Relaxed structures: AlLa on amorphous Al2O3

The learned potential PET-MAD made the oxide and the electrode by melting and quenching. DFT then relaxed the atoms toward forces of 0.1 eV/Å.

A periodic stack of oxide and electrode (Al81La22O87), relaxed in r2SCAN:
190
Lattice="10.5 0 0 0 10.5 0 0 0 27.9229" pbc="T T T"
O 5 10.422 -0.002
Al 1.535 0.734 0.07
O 9.384 6.192 0.128
O 9.178 2.765 0.161
O 6.892 7.202 0.266
Al 1.959 3.395 0.433
O 3.751 2.798 0.607
O 9.356 8.644 0.621
Al 8.841 10.444 0.603
Al 5.069 1.624 0.672
O 0.516 4.426 0.867
Al 5.458 6.432 0.981
O 2.441 9.909 1.185
Al 0.381 6.165 1.304
O 4.151 7.484 1.42
Al 7.873 8.139 1.386
O 1.41 1.92 1.463
O 7.295 9.75 1.548
Al 9.37 2.71 1.941
O 8.846 1.019 2.065
O 6.051 1.678 2.132
O 8.025 3.824 2.442
O 6.133 5.605 2.386
O 1.528 6.753 2.584
Al 3.214 7.114 2.829
Al 7.239 0.428 2.879
O 9.777 5.969 2.905
Al 2.378 9.979 2.902
Al 8.019 5.597 2.968
O 7.761 7.486 3.022
Al 1.322 1.769 3.227
Al 6.674 2.947 3.224
O 10.483 2.965 3.312
O 0.728 0.016 3.442
O 3.027 0.991 3.526
O 3.068 8.617 3.769
O 3.716 5.743 3.864
Al 0.481 6.631 4.044
Al 5.533 5.497 4.055
O 7.463 1.717 4.239
O 5.437 3.697 4.233
O 6.425 9.823 4.168
Al 7.022 8.161 4.475
O 7.439 5.299 4.621
Al 0.312 3.577 4.946
O 5.653 7.092 4.92
O 1.653 2.436 5.041
O 1.131 5.211 5.033
O 0.725 8.128 5.016
Al 0.308 9.904 5.059
Al 2.864 1.197 5.305
Al 2.902 5.399 5.435
Al 2.639 8.63 5.542
Al 5.621 -0.001 5.681
O 9.386 0.115 5.788
O 4.553 1.473 5.788
O 9.302 3.319 5.818
O 1.944 10.248 5.824
Al 8.159 1.718 5.913
Al 5.194 3.147 5.931
O 7.844 8.246 6.043
Al 7.993 4.527 6.079
O 4.432 9.239 6.122
O 3.135 7.019 6.2
O 3.965 4.356 6.394
Al 4.845 7.553 6.435
O 6.888 3.175 6.511
O 7.031 0.406 6.657
Al 8.355 9.76 7.067
O 8.181 5.608 7.42
Al 7.557 7.236 7.556
O 5.783 7.167 7.82
O 8.151 8.643 8.478
Al 10.43 1.219 8.961
La 3.716 4.797 9.046
La 8.208 3.585 9.183
Al 1.9 7.604 10.137
Al 5.569 2.228 10.216
La 5.137 7.803 10.262
Al 1.185 3.524 10.383
La 8.707 9.62 10.686
La 2.42 0.511 10.774
Al 6.107 4.826 11.231
Al 9.978 2.033 11.531
Al 3.782 3.34 11.831
La 9.457 5.554 11.835
Al 5.643 0.054 11.856
Al 2.394 5.924 12.144
Al 0.748 8.267 12.403
Al 6.797 7.08 12.805
La 7.419 2.655 13.185
Al 4.336 1.607 13.68
La 1.335 3.266 13.884
Al 9.111 7.852 13.911
La 3.393 8.972 13.895
La 4.671 5.19 14.261
La 10.42 0.276 14.449
La 6.553 9.554 14.764
La 1.307 6.716 15.315
Al 2.879 1.143 15.952
La 7.576 5.82 16.099
Al 9.39 3.188 16.318
La 5.931 2.224 16.544
Al 4.413 7.482 16.503
Al 9.354 8.447 16.609
Al 1.731 9.437 17.027
Al 8.645 0.529 17.171
La 2.747 4.05 17.304
Al 4.424 9.966 17.253
Al 0.618 1.58 17.598
Al 5.086 5.962 18.381
La 6.86 8.757 18.72
La 10.404 5.845 18.755
Al 5.504 3.651 19.301
La 3.252 1.257 19.434
La 10.31 9.579 19.511
Al 7.474 5.489 19.663
La 3.1 7.996 19.689
La 8.489 2.439 19.781
O 8.956 4.706 20.705
O 1.82 5.693 20.756
O 7.311 6.918 20.817
O 4.647 3.597 20.992
O 10.045 7.418 20.971
Al 3.517 5.044 21.138
O 8.049 9.566 21.107
Al 5.664 7.635 21.36
O 7.021 1.856 21.616
Al 8.469 7.945 21.784
Al 0.646 6.361 21.882
O 4.205 6.641 21.891
Al 5.993 3.213 22.122
Al 7.058 0.145 22.15
O 5.372 10.316 22.371
Al 8.863 4.414 22.467
O 9.155 2.783 22.871
O 3.251 4.612 22.926
O 6.983 4.693 22.913
O 6.792 7.76 23.017
O 10.243 5.389 23.121
O 1.603 7.292 23.088
O 9.22 8.171 23.408
O 5.066 2.501 23.48
Al 3.234 6.293 23.563
Al 4.579 0.48 23.732
O 7.901 0.093 23.761
Al 6.458 6.176 23.821
Al 3.211 3.175 24.05
O 2.944 1.274 24.076
Al 8.542 1.728 24.078
Al 0.315 8.036 24.157
O 1.502 3.552 24.404
O 4.815 6.633 24.426
O 3.764 9.36 24.392
Al 7.824 8.466 24.62
Al 0.674 5.254 24.768
O 0.827 9.625 24.807
Al 2.435 10.337 25.009
O 9.94 1.45 25.183
Al 5.658 2.507 25.236
O 7.435 2.574 25.201
O 2.352 5.986 25.156
O 5.378 0.784 25.324
O 7.411 6.586 25.261
Al 4.709 8.175 25.281
O 4.236 3.54 25.548
O 0.024 6.886 25.457
Al 0.58 2.739 25.614
O 6.295 8.882 25.669
Al 10.02 10.336 25.872
O 10.306 4.274 25.995
O 9.035 8.882 25.959
Al 6.239 10.405 26.578
O 2.561 10.366 26.749
O 3.728 7.874 26.759
Al 7.062 5.947 26.877
Al 2.515 6.468 26.863
O 1.553 2.296 26.974
Al 7.702 2.599 27.027
O 7.824 4.425 27.04
Al 10.006 7.613 27.085
O 7.74 0.662 27.181
O 5.889 2.586 27.283
Al 4.365 3.98 27.26
O 5.396 5.418 27.445
O 10.412 0.17 27.559
Al 9.553 4.47 27.566
O 2.836 4.894 27.641
O 1.176 7.162 27.822
Al 3.548 9.301 27.869

A periodic stack of oxide and electrode (Al81La22O87), relaxed in r2SCAN:
190
Lattice="10.5 0 0 0 10.5 0 0 0 27.617" pbc="T T T"
O 5.102 0.913 0.108
O 2.319 1.448 0.31
Al 8.288 1.216 0.544
O 6.613 7.523 0.457
O 2.034 9.556 0.509
Al 0.223 9.764 0.846
Al 1.919 7.674 0.875
O 0.023 3.004 1.064
O 5.092 3.525 1.14
O 3.79 7.659 1.107
Al 6.515 4.583 1.329
Al 1.113 4.507 1.363
O 0.254 8.145 1.652
Al 2.43 0.437 1.814
O 1.764 6.197 1.862
O 9.996 5.131 2.012
O 8.593 1.497 2.195
Al 6.909 7.388 2.248
O 0.692 0.349 2.309
Al 9.263 3.432 2.268
O 6.11 5.851 2.446
Al 3.968 3.256 2.536
O 7.581 3.917 2.518
O 2.417 4.04 2.537
Al 10.21 6.771 2.667
Al 4.071 8.067 2.806
O 3.458 1.593 2.892
O 3.286 9.641 3.026
O 8.475 7.345 3.094
O 5.797 8.5 3.109
Al 9.897 1.058 3.329
Al 2.227 5.537 3.579
O 9.9 2.835 3.829
O 3.634 6.687 3.891
O 4.857 3.948 3.954
Al 6.72 4.727 3.998
O 0.755 6.445 4.124
Al 3.813 0.431 4.157
O 9.538 0.039 4.619
O 5.571 0.468 4.627
Al 6.019 9.251 4.744
O 8.604 5.265 4.773
Al 8.148 7.007 4.946
O 7.168 3.235 5.044
O 6.411 6.329 4.953
Al 8.94 3.59 5.127
O 2.24 4.301 5.095
Al 4.731 6.707 5.34
O 7.495 8.76 5.439
Al 3.927 3.954 5.517
Al 6.231 1.875 5.631
O 4.634 8.485 5.619
O 2.99 0.285 5.708
Al 0.648 6.896 5.811
O 9.607 7.729 5.822
Al 9.109 9.476 5.867
O 4.612 2.455 6.23
O 4.377 5.39 6.439
O 1.952 7.898 6.409
O 9.939 3.001 6.473
Al 1.097 3.875 6.512
Al 3.167 9.149 6.604
O 7.354 1.27 6.807
O 0.713 5.538 6.952
Al 3.287 1.457 7.136
O 2.24 2.879 7.407
O 9.454 10.309 7.383
Al 9.074 1.617 7.486
La 5.158 4.942 8.731
La 6.496 0.234 8.807
La 1.689 6.845 8.792
Al 3.408 10.117 8.964
La 10.382 10.138 9.642
Al 4.759 7.94 9.97
La 2.233 2.406 10.17
La 8.707 3.192 10.435
Al 5.391 2.414 10.794
La 7.765 7.208 10.838
Al 2.486 9.104 11.106
Al 0.561 5.146 11.318
Al 8.018 0.029 11.597
Al 0.344 7.743 11.687
Al 5.989 4.704 11.89
La 3.382 6.324 12.436
La 5.028 10.189 12.413
Al 10.146 1.323 12.571
Al 3.929 2.856 13.017
Al 1.272 3.403 13.265
La 8.555 4.851 13.629
Al 6.321 7.339 13.6
La 7.091 2.209 13.855
Al 0.665 6.223 13.867
La 2.11 10.392 13.991
La 9.136 8.938 14.254
La 4.874 4.973 15.282
Al 4.717 1.311 15.458
Al 2.116 7.291 15.673
La 9.934 1.883 15.919
Al 7.328 6.839 16.041
Al 9.875 6.274 16.243
Al 7.121 0.235 16.32
La 1.865 4.145 16.471
Al 7.63 4.111 16.601
La 4.66 8.684 16.822
Al 1.067 9.435 16.856
Al 2.898 0.96 17.172
Al 6.124 5.887 18.197
Al 0.991 7.05 18.19
La 8.671 8.78 18.191
La 5.784 2.131 18.57
La 0.778 1.397 19.234
La 9.286 4.892 19.174
Al 3.469 10.162 19.568
Al 5.92 8.402 19.677
La 3.219 5.426 19.922
O 7.648 8.573 20.318
O 4.436 1.002 20.492
O 7.108 1.411 20.538
O 1.921 10.005 20.533
O 9.876 2.972 20.891
O 2.084 2.207 21.123
O 9.622 0.163 21.198
O 5.279 9.209 21.247
Al 8.638 1.697 21.336
O 4.459 3.826 21.274
Al 5.934 0.413 21.516
O 4.593 6.555 21.638
Al 0.61 9.753 21.616
Al 3.808 2.196 21.767
Al 8.428 9.016 21.804
Al 0.896 3.225 21.865
O 10.172 8.23 21.935
O 7.106 4.864 22.15
Al 5.412 5.052 22.13
O 1.834 4.704 22.169
Al 4.481 8.128 22.364
O 7.409 10.266 22.622
O 5.233 1.402 22.821
O 8.206 2.32 23.009
O 8.065 7.64 23.061
Al 9.696 6.947 23.159
Al 8.048 4.1 23.336
O 3.013 8.496 23.282
O 0.863 10.241 23.351
O 0.398 2.694 23.523
O 3.33 2.664 23.548
Al 2.985 4.375 23.502
O 9.612 5.133 23.514
O 4.647 5.016 23.792
O 5.376 8.556 23.852
Al 7.623 0.902 23.963
Al 1.502 8.773 24.123
Al 0.248 1.107 24.345
O 0.302 7.5 24.448
Al 6.907 7.895 24.359
Al 4.687 1.815 24.503
Al 0.251 4.148 24.575
O 9.131 0.445 24.84
O 7.331 4.125 24.943
O 1.893 4.856 24.858
Al 3.987 9.191 24.865
O 6.337 0.847 25.148
O 3.835 0.459 25.287
Al 5.581 4.907 25.346
O 6.442 6.513 25.358
O 2.306 9.143 25.605
O 7.892 8.481 25.688
O 1.2 1.323 25.777
O 5.005 3.184 25.803
O 9.947 3.463 25.993
Al 0.026 7.247 26.219
Al 8.899 9.876 26.316
O 9.212 6.119 26.426
O 4.959 8.854 26.386
Al 2.462 0.243 26.54
Al 8.3 4.035 26.451
Al 2.537 5.361 26.466
O 4.262 5.862 26.544
Al 5.924 10.368 26.642
Al 7.609 6.831 26.698
O 1.589 6.804 26.921
O 10.19 8.817 26.876
Al 0.882 2.418 27.241
Al 5.565 2.506 27.358
O 7.471 2.622 27.4
O 1.829 4.078 27.385
O 7.146 5.097 27.393
Al 4.904 7.382 27.372
O 7.521 10.306 27.409
O 9.842 0.6 27.548

A periodic stack of oxide and electrode (Al81La22O87), relaxed in r2SCAN:
190
Lattice="10.5 0 0 0 10.5 0 0 0 27.6589" pbc="T T T"
O 3.419 1.782 0.04
O 8.498 8.461 0.103
O 6.119 0.132 0.49
O 8.414 1.749 0.494
O 0.449 10.399 0.481
O 5.811 7.442 0.592
Al 6.768 8.963 0.682
Al 6.745 5.929 0.782
Al 9.673 7.318 0.82
Al 3.893 6.438 1.149
Al 9.934 1.163 1.155
Al 1.924 9.221 1.339
O 5.285 5.136 1.501
Al 2.503 1.812 1.563
O 8.279 6.473 1.672
O 0.656 7.924 1.722
Al 7.261 0.953 1.863
O 0.759 2.067 2.084
O 3.333 8.02 2.108
O 2.595 0.161 2.258
O 6.272 2.318 2.347
O 3.416 3.084 2.307
O 2.628 5.6 2.338
O 7.146 9.587 2.357
Al 5.162 3.604 2.522
O 9.051 0.896 2.707
Al 1.478 6.82 2.91
Al 8.676 6.181 3.315
O 10.47 5.987 3.356
Al 2.873 4.259 3.536
Al 10.391 1.484 3.65
Al 3.885 8.166 3.821
O 8.494 4.519 3.912
Al 2.58 0.438 4.011
Al 7.07 9.08 4.029
O 4.555 4.381 4.102
O 8.288 7.649 4.248
O 5.608 7.91 4.291
O 2.265 7.45 4.42
O 0.852 0.16 4.457
Al 10.343 4.586 4.49
O 3.71 9.755 4.614
O 2.972 1.959 4.696
O 10.326 2.778 4.811
O 1.658 4.595 4.805
O 7.128 0.019 5.029
Al 7.992 4.401 5.646
Al 4.969 4.607 5.847
O 6.586 5.385 5.77
O 5.649 2.629 5.924
O 9.427 5.558 5.91
Al 8.922 7.308 5.899
Al 5.84 7.143 5.97
O 10.401 8.255 6.025
Al 6.971 1.401 6.144
Al 3.955 2.164 6.114
Al 1.572 7.485 6.092
Al 0.554 9.94 6.093
O 8.267 2.762 6.362
O 4.375 6.248 6.357
Al 3.769 9.741 6.402
Al 10.05 2.42 6.585
Al 1.921 4.527 6.599
O 2.118 9.119 6.631
O 7.429 7.794 6.733
O 3.539 3.779 6.789
O 5.104 8.717 6.836
O 10.358 0.737 6.999
O 3.791 0.789 7.162
O 1.716 6.167 7.193
O 0.66 3.55 7.347
O 6.862 0.515 7.672
Al 6.622 9.237 7.734
La 3.9 7.266 8.819
La 7.68 7.004 9.52
La 3.692 0.52 9.64
La 10.485 0.533 9.605
La 3.992 4.056 9.637
La 0.571 4.862 9.677
La 7.268 0.396 10.104
La 7.59 4.084 10.124
Al 1.664 8.578 10.615
Al 1.798 2.403 11.497
Al 9.536 8.652 11.477
Al 5.5 6.058 11.617
Al 2.926 6.43 11.626
Al 9.275 6.042 12.132
La 5.013 2.894 12.47
La 4.225 9.423 12.546
Al 0.932 0.161 12.601
Al 7.117 7.904 12.579
Al 1.959 4.589 13.036
La 8.092 0.337 13.229
La 9.647 3.147 13.453
Al 7.156 5.24 13.54
La 1.176 7.739 13.774
La 2.557 2.018 14.912
Al 6.94 2.892 14.95
Al 5.353 0.84 15.088
La 9.066 7.713 15.144
Al 0.039 0.152 15.237
Al 6.178 8.93 15.188
La 4.382 6.117 15.257
Al 0.814 5.01 15.571
Al 3.251 9.339 15.736
La 7.985 4.987 16.841
Al 0.175 2.781 16.889
Al 5.237 3.078 16.927
Al 1.308 7.33 16.858
La 8.05 0.595 17.135
Al 6.552 7.856 17.605
Al 2.73 2.512 18.039
Al 3.511 7.901 18.112
La 4.863 0.216 18.223
Al 9.365 7.792 18.204
La 1.042 10.304 18.219
La 4.85 5.309 19.234
La 0.853 5.265 19.26
O 8.84 0.917 19.39
Al 8.505 9.756 20.154
O 2.806 5.439 20.421
Al 8.143 1.919 20.663
O 10.258 9.419 20.667
O 6.675 5.818 20.815
Al 3.594 8.467 20.775
O 6.869 3.216 20.905
O 2.623 10.019 20.987
O 4.903 1.076 21.072
O 9.566 5.725 21.123
Al 9.779 7.586 21.051
O 5.439 8.806 21.06
Al 3.055 1.359 21.295
O 1.181 1.542 21.309
O 8.128 8.27 21.263
O 7.534 0.385 21.382
O 9.246 3.08 21.442
Al 8.018 4.701 21.392
Al 6.597 7.467 21.422
O 3.638 3.181 21.523
Al 0.956 10.264 21.541
Al 5.35 2.707 21.639
Al 5.929 10.324 21.803
Al 2.808 4.708 21.996
Al 0.323 2.813 22.162
O 1.049 4.448 22.343
O 3.347 7.599 22.274
O 10.476 7.376 22.858
Al 10.118 5.613 22.987
O 8.255 5.19 23.119
O 3.022 1.099 23.208
O 6.139 7.16 23.151
O 0.549 10.037 23.193
O 5.523 2.66 23.387
O 3.848 5.195 23.398
Al 4.351 6.96 23.505
O 5.511 10.357 23.481
O 0.435 2.275 23.841
Al 1.552 0.691 24.124
Al 4.527 1.316 24.168
Al 7.139 6.077 24.175
Al 0.713 8.434 24.172
Al 4.855 4.015 24.39
O 10.344 5.093 24.739
O 5.984 5.126 24.985
O 4.38 7.989 25.012
Al 5.489 9.421 24.983
O 2.037 9.499 24.97
O 3.793 2.812 25.135
Al 0.142 3.375 25.186
O 1.628 7.062 25.157
O 8.283 6.744 25.389
O 10.149 9.033 25.609
O 4.654 0.337 25.708
O 6.984 9.165 25.745
O 1.391 1.245 25.882
Al 2.889 8.034 25.99
Al 8.511 8.446 25.97
O 9.144 3.418 26.088
Al 9.057 5.3 26.199
Al 2.586 2.516 26.327
O 1.523 3.942 26.292
Al 1.43 5.788 26.397
Al 1.041 10.015 26.483
O 6.145 2.546 26.707
Al 7.723 3.042 27.113
Al 5.159 1.222 27.16
O 2.954 6.455 27.239
O 10.322 6.139 27.259
O 2.39 9.091 27.331
O 7.681 4.857 27.394

A periodic stack of oxide and electrode (Al81La22O87), relaxed in r2SCAN:
190
Lattice="10.5 0 0 0 10.5 0 0 0 27.4118" pbc="T T T"
O 8.637 5.544 0.113
Al 4.227 1.694 0.188
O 7.782 0.063 0.329
Al 4.662 4.823 0.527
O 7.932 2.46 0.847
Al 7.359 6.742 0.829
O 5.139 3.108 0.894
O 2.917 4.967 0.965
O 5.614 6.184 0.982
Al 1.935 7.222 1.195
O 3.567 8.176 1.226
O 0.47 5.988 1.299
Al 2.739 9.868 1.289
O 4.255 0.454 1.458
Al 0.423 1.767 1.526
O 1.212 8.829 1.588
O 6.732 8.211 1.845
Al 8.125 0.637 1.962
Al 6.633 2.922 1.952
O 1.311 3.148 1.98
O 1.775 0.736 2.158
Al 5.062 7.71 2.176
O 8.226 6.435 2.436
Al 1.845 4.755 2.501
O 8.896 9.593 2.503
O 9.618 1.456 2.644
O 6.592 1.246 2.691
Al 9.911 6.099 2.733
O 2.31 6.485 2.844
Al 0.082 9.136 2.876
Al 5.06 0.431 3.111
O 6.566 4.171 3.108
Al 8.061 8.135 3.098
Al 2.328 2.128 3.326
O 4.94 9.177 3.414
O 3.001 3.814 3.614
O 10.03 7.635 3.586
O 0.309 4.928 3.665
O 4.898 6.588 3.724
O 3.832 1.356 4.044
Al 10.175 1.017 4.268
Al 6.231 5.372 4.305
Al 3.178 6.845 4.294
O 0.43 9.91 4.409
O 1.07 2.029 4.63
O 7.446 8.393 4.736
O 2.365 8.257 4.926
Al 5.826 9.009 4.97
O 5.859 0.294 5.188
O 8.719 0.906 5.198
Al 3.521 4.119 5.258
Al 0.674 5.24 5.324
O 2.499 5.575 5.491
O 7.38 5.998 5.524
O 5.197 4.532 5.571
Al 0.601 8.402 5.621
Al 4.271 1.258 5.813
O 10.444 6.675 5.985
Al 7.149 1.351 6.078
Al 8.474 7.346 6.178
O 4.772 8.229 6.175
O 3.018 2.769 6.295
Al 1.225 2.337 6.428
O 7.845 3.065 6.379
O 0.24 3.902 6.394
O 9.54 8.874 6.401
Al 3.165 8.952 6.378
Al 9.32 0.065 6.665
O 3.338 0.133 6.76
O 5.543 2.112 6.759
Al 6.283 3.764 6.924
O 0.341 0.892 6.996
O 1.688 8.515 7.276
O 7.77 0.368 7.436
Al 9.165 3.828 7.41
La 5.763 6.574 7.725
La 1.294 6.303 8.425
La 3.951 2.749 8.902
La 1.557 10.391 8.928
Al 8.574 6.598 8.982
La 7.513 9.658 9.324
Al 0.285 2.979 9.551
La 7.835 3.69 10.19
Al 3.873 5.647 10.334
Al 10.091 8.302 10.516
Al 10.099 5.567 11.062
La 4.438 8.754 11.445
Al 6.137 1.179 11.467
Al 3.416 1.19 11.627
Al 1.754 7.104 11.559
La 6.928 6.558 11.733
La 9.309 0.844 11.867
Al 4.926 3.551 11.921
La 1.893 3.832 12.191
Al 7.027 9.417 13.254
Al 7.155 3.086 13.4
La 9.873 7.426 13.74
La 1.265 10.131 13.67
La 10.111 3.556 14.369
La 4.939 0.907 14.542
La 4.234 7.409 14.545
Al 7.449 5.58 14.74
Al 8.371 0.87 14.886
La 4.394 4.002 15.246
Al 1.665 5.662 15.619
Al 1.997 1.853 15.788
Al 7.424 3.282 16.136
La 7.808 8.568 16.346
Al 2.745 9.814 16.446
Al 0.916 8.044 16.451
Al 6.149 5.92 17.03
Al 6.796 0.997 17.237
La 9.54 5.346 17.511
Al 5.093 9.404 17.564
Al 3.939 1.413 17.677
Al 2.122 3.773 17.67
La 10.424 0.728 17.836
La 3.404 6.818 18.211
La 5.718 3.536 19.113
O 9.32 6.128 19.726
Al 2.391 2.229 19.76
Al 9.331 7.932 19.834
O 1.645 0.639 19.908
La 7.093 10.29 20.12
O 9.619 0.51 20.542
O 0.428 8.433 20.836
Al 0.649 10.198 20.929
Al 8.867 5.01 20.965
O 7.139 4.613 21.116
O 8.124 8.313 21.102
O 9.849 3.491 21.176
O 7.442 1.984 21.297
O 4.921 2.988 21.369
Al 9.148 1.89 21.473
O 2.183 3.004 21.512
O 0.715 5.811 21.758
Al 0.877 4.091 21.913
O 5.788 7.146 21.964
Al 1.271 7.418 22.034
Al 6.443 3.151 22.223
O 3.438 5.394 22.249
O 2.963 8.094 22.226
Al 3.648 3.693 22.292
Al 7.089 8.326 22.509
O 8.761 5.748 22.574
Al 6.968 5.843 22.617
Al 4.215 6.833 22.748
O 6.868 9.999 22.729
O 1.262 10.332 22.662
O 9.273 1.189 23.162
Al 2.824 9.593 23.205
O 6.171 4.518 23.405
O 0.405 4.187 23.626
Al 10.176 5.879 23.612
Al 7.583 0.724 23.724
O 6.37 1.99 23.706
O 0.631 7.421 23.764
O 3.914 0.277 23.869
O 7.287 7.302 23.914
Al 0.217 0.52 23.957
O 3.999 3.282 24.015
Al 4.764 1.735 24.379
O 4.716 6.557 24.453
Al 4.999 4.78 24.79
O 2.844 8.753 24.773
O 0.864 1.862 24.917
Al 0.013 3.425 25.158
O 9.545 5.633 25.259
Al 1.219 8.269 25.287
O 0.488 9.918 25.311
O 7.938 0.32 25.398
Al 6.239 7.214 25.362
Al 4.016 9.89 25.633
O 8.816 3.094 25.736
O 6.489 5.326 25.805
O 5.558 8.996 25.751
O 4.841 1.095 26.05
Al 8.141 4.78 26.023
O 4.027 4.503 26.275
Al 1.337 0.867 26.375
O 0.831 4.322 26.467
Al 7.158 9.529 26.493
O 1.124 7.208 26.688
O 7.435 7.769 26.687
Al 8.516 1.54 26.822
O 2.653 10.211 26.887
Al 2.45 3.972 26.964
Al 10.401 5.857 26.97
O 2.574 2.221 27.065
O 10.361 1.297 27.338

A periodic stack of oxide and electrode (Al81La22O87), relaxed in r2SCAN:
190
Lattice="10.5 0 0 0 10.5 0 0 0 26.9815" pbc="T T T"
O 10.086 10.207 0.032
O 7.585 8.477 0.138
Al 9.893 3.389 0.505
O 1.767 5.941 0.628
O 6.907 5.753 0.709
Al 0.138 6.361 0.818
O 4.252 1.738 1.185
O 9.05 1.939 1.229
O 1.163 3.19 1.232
O 4.016 4.64 1.233
O 6.626 0.235 1.443
O 6.47 3.313 1.406
O 2.42 9.611 1.409
O 9.79 4.925 1.501
Al 4.849 10.425 1.465
Al 9.879 0.402 1.669
Al 7.337 1.808 1.677
Al 7.215 9.048 1.807
O 5.428 8.638 1.874
Al 4.8 3.206 2
Al 2.671 5.52 2.021
O 0.17 7.764 1.979
O 0.771 1.027 2.453
Al 6.969 5.888 2.488
Al 1.754 8.371 2.481
O 8.855 9.696 2.53
O 3.02 7.181 2.66
O 7.714 7.501 2.71
Al 2.364 0.365 2.972
Al 1.192 2.839 3.01
O 4.163 0.067 3.143
Al 4.686 7.617 3.108
Al 9.525 4.668 3.267
O 5.423 6.028 3.321
Al 9.348 7.953 3.253
O 7.442 1.859 3.403
O 7.791 4.584 3.361
O 1.965 4.662 3.408
O 5.192 3.362 3.702
O 2.507 1.963 3.804
O 9.789 6.249 3.859
O 1.572 9.475 3.891
O 10.278 3.277 4.046
Al 6.981 3.355 4.399
O 4.854 8.517 4.626
Al 7.995 0.894 4.75
Al 4.903 10.29 4.729
Al 4.748 4.772 4.769
O 9.801 8.373 4.967
O 9.717 0.632 5.15
Al 2.168 5.161 5.199
O 3.627 6.189 5.167
O 6.502 0.185 5.316
Al 0.362 9.751 5.275
Al 2.856 2.157 5.525
O 3.345 3.839 5.587
O 6.273 4.5 5.617
Al 9.887 6.652 5.56
O 8.053 2.472 5.666
O 3.71 0.573 5.833
Al 9.935 2.366 5.91
Al 4.46 7.497 5.997
O 0.852 5.858 6.092
O 1.253 2.244 6.288
O 8.588 6.04 6.531
O 1.202 9.747 6.777
O 5.685 6.752 6.943
Al 6.932 5.494 6.972
O 3.639 8.461 7.158
Al 2.901 10.061 7.208
La 6.551 1.399 7.7
Al 1.402 2.581 8.135
La 9.874 5.51 8.563
Al 3.96 3.627 8.994
Al 9.401 2.426 9.051
La 4.522 7.151 9.063
Al 7.609 8.733 9.054
Al 6.746 4.216 9.253
La 0.415 9.681 9.263
Al 3.314 0.955 9.37
Al 7.946 0.585 10.347
Al 5.457 2.033 10.613
Al 7.32 6.48 10.613
La 1.485 3.41 11.06
Al 1.815 7.024 11.08
La 5.398 9.442 11.343
Al 8.631 8.885 11.638
Al 9.769 6.408 11.714
Al 10.035 0.769 11.986
La 8.144 3.487 12.02
La 4.69 4.764 12.065
La 2.581 0.176 12.502
Al 5.382 1.791 13.199
Al 3.418 7.475 13.226
La 6.851 7.138 13.855
La 0.266 8.59 13.894
La 1.097 5.309 14.097
La 7.966 0.154 14.341
Al 3.116 2.726 14.499
La 10.347 2.245 14.847
Al 8.69 5.016 15.147
La 4.562 9.794 15.184
Al 4.271 5.705 15.325
Al 2.363 7.5 15.924
La 6.005 2.988 16.073
La 2.13 0.299 16.681
Al 6.87 5.884 16.848
Al 7.198 8.633 16.795
La 2 3.909 17.535
Al 8.833 3.858 17.506
La 9.928 7.099 17.562
Al 5.262 0.203 18.08
La 4.483 7.408 18.234
La 8.539 0.702 18.413
La 5.893 3.26 19.531
O 2.422 3.727 19.975
Al 2.749 5.517 19.957
Al 9.079 4.749 20.076
Al 5.525 9.335 20.424
O 7.379 9.969 20.361
O 8.044 1.996 20.482
O 7.309 4.828 20.538
O 4.517 5.502 20.461
O 3.995 8.44 20.545
O 9.696 8.239 20.571
O 6.502 7.625 20.687
O 10.242 3.532 20.908
O 1.764 6.766 20.991
Al 8.042 8.477 20.976
Al 6.092 5.966 21.078
Al 1.511 2.918 21.231
O 0.531 1.247 21.291
Al 6.947 0.886 21.442
O 9.598 5.75 21.602
Al 0.114 7.154 21.558
Al 9.42 1.979 21.667
O 5.689 2.186 21.71
Al 2.919 7.902 21.742
O 5.604 10.175 22.082
O 2.725 1.805 22.212
Al 1.567 0.484 22.467
O 8.438 0.647 22.512
O 1.989 9.243 22.497
O 1.62 4.325 22.598
Al 10.317 4.484 22.634
Al 4.323 2.195 22.807
O 7.84 8.435 22.795
O 6.22 5.867 22.902
O 3.342 6.849 23.107
O 9.825 2.863 23.179
O 4.355 3.919 23.309
Al 2.973 5.098 23.431
O 0.206 7.411 23.398
Al 6.613 7.437 23.607
Al 8.381 9.901 23.712
Al 5.327 10.094 23.81
Al 6.006 4.369 23.887
O 0.747 0.207 24.047
O 7.3 3.175 24.045
O 5.155 8.36 24.138
Al 1.002 8.893 24.052
O 4.546 1.149 24.281
O 9.683 5.061 24.255
O 6.897 10.417 24.546
Al 9.446 6.749 24.646
Al 9.163 3.343 24.751
O 9.492 9.028 24.781
Al 7.212 1.613 24.947
Al 3.698 7.359 24.89
O 7.577 6.916 25.005
O 2.993 5.624 25.118
O 8.924 1.411 25.161
O 2.343 8.636 25.319
Al 0.083 0.928 25.593
O 5.685 4.649 25.624
O 0.286 2.83 25.912
O 3.445 3.14 26.09
Al 4.532 1.646 26.231
O 1.814 0.894 26.336
O 6.243 2.128 26.27
O 4.777 6.927 26.304
O 8.527 3.849 26.386
Al 4.042 4.983 26.379
O 9.932 7.118 26.37
Al 6.558 7.059 26.544
Al 9.21 8.764 26.499
Al 2.646 9.864 26.638
O 4.347 10.335 26.644
Al 1.9 2.632 26.716
Al 6.851 4.059 26.835
